Relaxed structures from a DFT study of the aqueous cleavage of the Ge-Sn bond of Ge(OH)3-SnH3 (a cluster model of GeSn) by water; 3 further explicit waters

They can include metastable forms and fragments. Learned potentials proposed many of the starting structures.

The reactants' complex (1 Ge, 14 H, 7 O and 1 Sn atoms, singlet), relaxed in B3LYP-D4 in a continuum of water:
23
pbc="F F F"
O -1.297 0.659 0.273
Ge 0.365 0.537 0.991
O 1.108 -0.981 0.345
O 0.166 -0.034 2.695
Sn 1.695 2.753 0.542
O 1.462 -0.539 -2.332
O -0.954 0.756 -2.448
O -0.467 -3.17 0.714
O -2.715 -1.618 0.819
H -1.846 -0.148 0.462
H 1.308 -0.878 -0.623
H -0.125 0.678 3.286
H 3.242 2.576 1.241
H 1.796 2.943 -1.152
H 0.833 4.041 1.258
H 2.177 0.102 -2.471
H 0.627 -0.021 -2.456
H -1.147 0.772 -1.477
H -0.902 1.688 -2.71
H -0.225 -3.565 1.566
H 0.16 -2.411 0.594
H -3.299 -1.881 0.092
H -1.961 -2.26 0.791

The products' complex (1 Ge, 14 H, 7 O and 1 Sn atoms, singlet), relaxed in B3LYP-D4 in a continuum of water:
23
pbc="F F F"
O -1.027 -2.286 1.99
Ge -0.233 -1.53 0.595
O -1.456 -0.676 -0.354
O 0.523 -2.89 -0.23
Sn -1.997 2.035 2.031
O -0.42 1.335 -1.844
O 1.896 -1.998 -2.387
O 2.151 0.516 -1.288
O 1.099 -0.424 1.081
H -1.496 -1.631 2.533
H -1.076 0.06 -0.909
H 1.011 -2.602 -1.049
H -3.468 1.567 1.293
H -1.264 0.677 2.776
H -2.311 3.227 3.222
H -0.936 2.682 0.854
H -0.605 2.137 -1.33
H 1.333 -1.928 -3.173
H 2.056 -1.067 -2.101
H 2.964 1.042 -1.253
H 0.545 1.175 -1.718
H 1.938 0.263 -0.359
H 0.771 0.316 1.62

An intermediate (1 Ge, 14 H, 7 O and 1 Sn atoms, singlet), relaxed in B3LYP-D4 in a continuum of water:
23
pbc="F F F"
O -0.387 1.63 -0.097
Ge -0.733 -0.022 0.699
O 0.735 -1.153 0.756
O -0.122 0.805 2.325
Sn -3.105 -0.732 1.597
O 0.736 -0.317 -2.994
O 3.047 0.143 0.236
O 1.717 1.496 -1.509
O -1.093 -0.596 -1.151
H -0.222 2.273 0.611
H 0.701 -1.748 -0.01
H -0.284 0.22 3.08
H -3.028 -1.136 3.264
H -3.718 -2.085 0.732
H -4.211 0.568 1.41
H 0.852 1.636 -0.948
H 0.012 -0.515 -2.311
H 2.24 -0.356 0.541
H 3.334 0.667 1
H 1.429 0.771 -2.19
H 2.346 1.025 -0.852
H -1.53 -1.46 -1.151
H 1.284 -1.116 -3.038

An intermediate (1 Ge, 14 H, 7 O and 1 Sn atoms, singlet), relaxed in B3LYP-D4 in a continuum of water:
23
pbc="F F F"
O 0.824 -0.439 1.322
Ge -0.235 0.922 0.859
O 0.756 2.208 0.151
O -1.292 0.436 -0.502
Sn -2.658 -2.137 2.318
O 1.481 1.933 -2.496
O 0.296 -0.326 -2.452
O 1.832 -1.685 -0.939
O -1.152 1.559 2.229
H 0.269 -1.14 1.753
H 1.387 2.603 0.776
H -1.898 -0.282 -0.183
H -2.678 -1.451 0.631
H -0.838 -2.176 2.304
H -2.623 -0.456 3.014
H 2.444 1.872 -2.597
H 0.815 0.56 -2.574
H 0.929 -0.945 -1.914
H -0.43 -0.088 -1.79
H 1.632 -2.633 -0.898
H 1.537 -1.313 -0.072
H 1.327 2.135 -1.542
H -1.726 0.842 2.601
